Relaxed surfaces of InPbPt (F-43m)

Miller indices refer to the conventional cell with roughly a = 6.6 Å. A slab's termination, or an adsorbate's site, needn't be the most stable one. Unless it was free, the lattice is the bulk crystal's, which may come from another functional.

A (111) slab (2 In, 2 Pb and 2 Pt atoms), relaxed in RPBE with the first 3 atoms held:
6
Lattice="4.7603 0 0 -2.3802 4.1226 0 0 0 20.2502" pbc="T T F"
Pb 0 2.748 5.868
Pt 2.38 1.374 6.932
In 0 0 7.903
Pb 2.38 1.374 9.804
Pt 0 0 10.761
In 0 2.748 11.778

A (111) slab (2 In, 2 Pb and 2 Pt atoms), relaxed in RPBE with the first 3 atoms held:
6
Lattice="4.7603 0 0 -2.3802 4.1226 0 0 0 20.2502" pbc="T T F"
In 0 2.748 5.933
Pt 0 0 6.932
Pb 2.38 1.374 7.903
In 0 0 9.869
Pt 2.38 1.374 10.719
Pb 0 2.748 11.838

A (111) slab with C added as an adsorbate (1 C, 6 In, 6 Pb and 6 Pt atoms), relaxed in RPBE with the first 9 atoms held:
19
Lattice="0 8.2452 0 -7.1405 4.1226 0 0 0 20.2502" pbc="T T F"
In -4.76 2.748 5.933
In 0 2.748 5.933
In -2.38 6.871 5.933
Pt 0 0 6.932
Pt -2.38 4.123 6.932
Pt -4.76 8.245 6.932
Pb -2.38 1.374 7.903
Pb -4.76 5.497 7.903
Pb 0 5.497 7.903
In -0.074 8.202 9.848
In -2.285 4.091 9.89
In -4.74 8.344 9.89
Pt -2.378 1.415 10.742
Pt -4.338 5.741 10.718
Pt -7.104 9.601 10.742
C -5.812 4.89 11.597
Pb -2.13 7.016 12.028
Pb -0.122 2.668 12.109
Pb -4.891 10.928 12.109

A (111) slab with C added as an adsorbate (1 C, 6 In, 6 Pb and 6 Pt atoms), relaxed in RPBE with the first 9 atoms held:
19
Lattice="0 8.2452 0 -7.1405 4.1226 0 0 0 20.2502" pbc="T T F"
Pb -4.76 2.748 5.868
Pb 0 2.748 5.868
Pb -2.38 6.871 5.868
Pt -2.38 1.374 6.932
Pt -4.76 5.497 6.932
Pt 0 5.497 6.932
In 0 0 7.903
In -2.38 4.123 7.903
In -4.76 8.245 7.903
Pb -2.428 1.415 9.819
Pb -7.129 9.557 9.819
Pb -4.662 5.554 9.858
Pt -0.267 8.091 10.726
Pt -2.302 4.084 10.847
Pt -4.755 8.332 10.847
C -6.123 4.71 11.929
In -2.516 6.793 11.915
In -4.643 2.824 11.99
In -7.016 6.935 11.99

A (111) slab with C added as an adsorbate (1 C, 6 In, 6 Pb and 6 Pt atoms), relaxed in RPBE with the first 9 atoms held:
19
Lattice="0 8.2452 0 -7.1405 4.1226 0 0 0 20.2502" pbc="T T F"
In -4.76 2.748 5.933
In 0 2.748 5.933
In -2.38 6.871 5.933
Pt 0 0 6.932
Pt -2.38 4.123 6.932
Pt -4.76 8.245 6.932
Pb -2.38 1.374 7.903
Pb -4.76 5.497 7.903
Pb 0 5.497 7.903
In -7.124 4.132 9.908
In -2.396 4.132 9.908
In -4.76 8.227 9.908
Pt -2.38 1.374 10.715
Pt 0 5.497 10.715
Pt -4.76 5.497 10.829
Pb -0.175 2.849 11.988
Pb -2.205 6.972 11.988
Pb -4.76 10.792 11.988
C -4.76 5.497 12.644

A (111) slab (6 In, 6 Pb and 6 Pt atoms), relaxed in RPBE with the first 9 atoms held:
18
Lattice="0 8.2452 0 -7.1405 4.1226 0 0 0 20.2502" pbc="T T F"
In -4.76 2.748 5.933
In 0 2.748 5.933
In -2.38 6.871 5.933
Pt 0 0 6.932
Pt -2.38 4.123 6.932
Pt -4.76 8.245 6.932
Pb -2.38 1.374 7.903
Pb -4.76 5.497 7.903
Pb 0 5.497 7.903
In 0 0.017 9.888
In -2.38 4.138 9.887
In -4.761 8.26 9.887
Pt -2.378 1.394 10.721
Pt -4.762 5.516 10.721
Pt 0 5.515 10.72
Pb -4.76 2.767 11.832
Pb 0 2.769 11.837
Pb -2.381 6.89 11.832

A (111) slab with CH3 added as an adsorbate (1 C, 3 H, 6 In, 6 Pb and 6 Pt atoms), relaxed in RPBE with the first 9 atoms held:
22
Lattice="0 8.2452 0 -7.1405 4.1226 0 0 0 20.2502" pbc="T T F"
Pb -4.76 2.748 5.868
Pb 0 2.748 5.868
Pb -2.38 6.871 5.868
Pt -2.38 1.374 6.932
Pt -4.76 5.497 6.932
Pt 0 5.497 6.932
In 0 0 7.903
In -2.38 4.123 7.903
In -4.76 8.245 7.903
Pb -2.349 1.39 9.836
Pb -4.785 5.512 9.836
Pb -7.138 9.586 9.835
Pt -2.379 4.122 10.758
Pt -4.754 8.246 10.755
Pt -7.138 12.364 10.755
In -4.757 2.748 11.73
In -2.377 6.87 11.73
In -7.137 6.87 11.869
C -7.108 6.859 14.096
H -6.211 6.327 14.436
H -0.867 2.226 14.463
H -7.09 7.894 14.459

A (111) slab with CH3 added as an adsorbate (1 C, 3 H, 6 In, 6 Pb and 6 Pt atoms), relaxed in RPBE with the first 9 atoms held:
22
Lattice="0 8.2452 0 -7.1405 4.1226 0 0 0 20.2502" pbc="T T F"
Pb -4.76 2.748 5.868
Pb 0 2.748 5.868
Pb -2.38 6.871 5.868
Pt -2.38 1.374 6.932
Pt -4.76 5.497 6.932
Pt 0 5.497 6.932
In 0 0 7.903
In -2.38 4.123 7.903
In -4.76 8.245 7.903
Pb -2.26 1.305 9.808
Pb -4.879 5.427 9.808
Pb 0 5.635 9.808
Pt -2.379 4.122 10.729
Pt -4.76 8.245 10.729
Pt -7.14 4.122 11.299
In -4.596 2.653 11.746
In 0 2.936 11.747
In -2.542 6.777 11.747
C -7.135 4.119 13.442
H -0.883 0.51 13.833
H -6.243 4.633 13.829
H -7.134 11.336 13.829
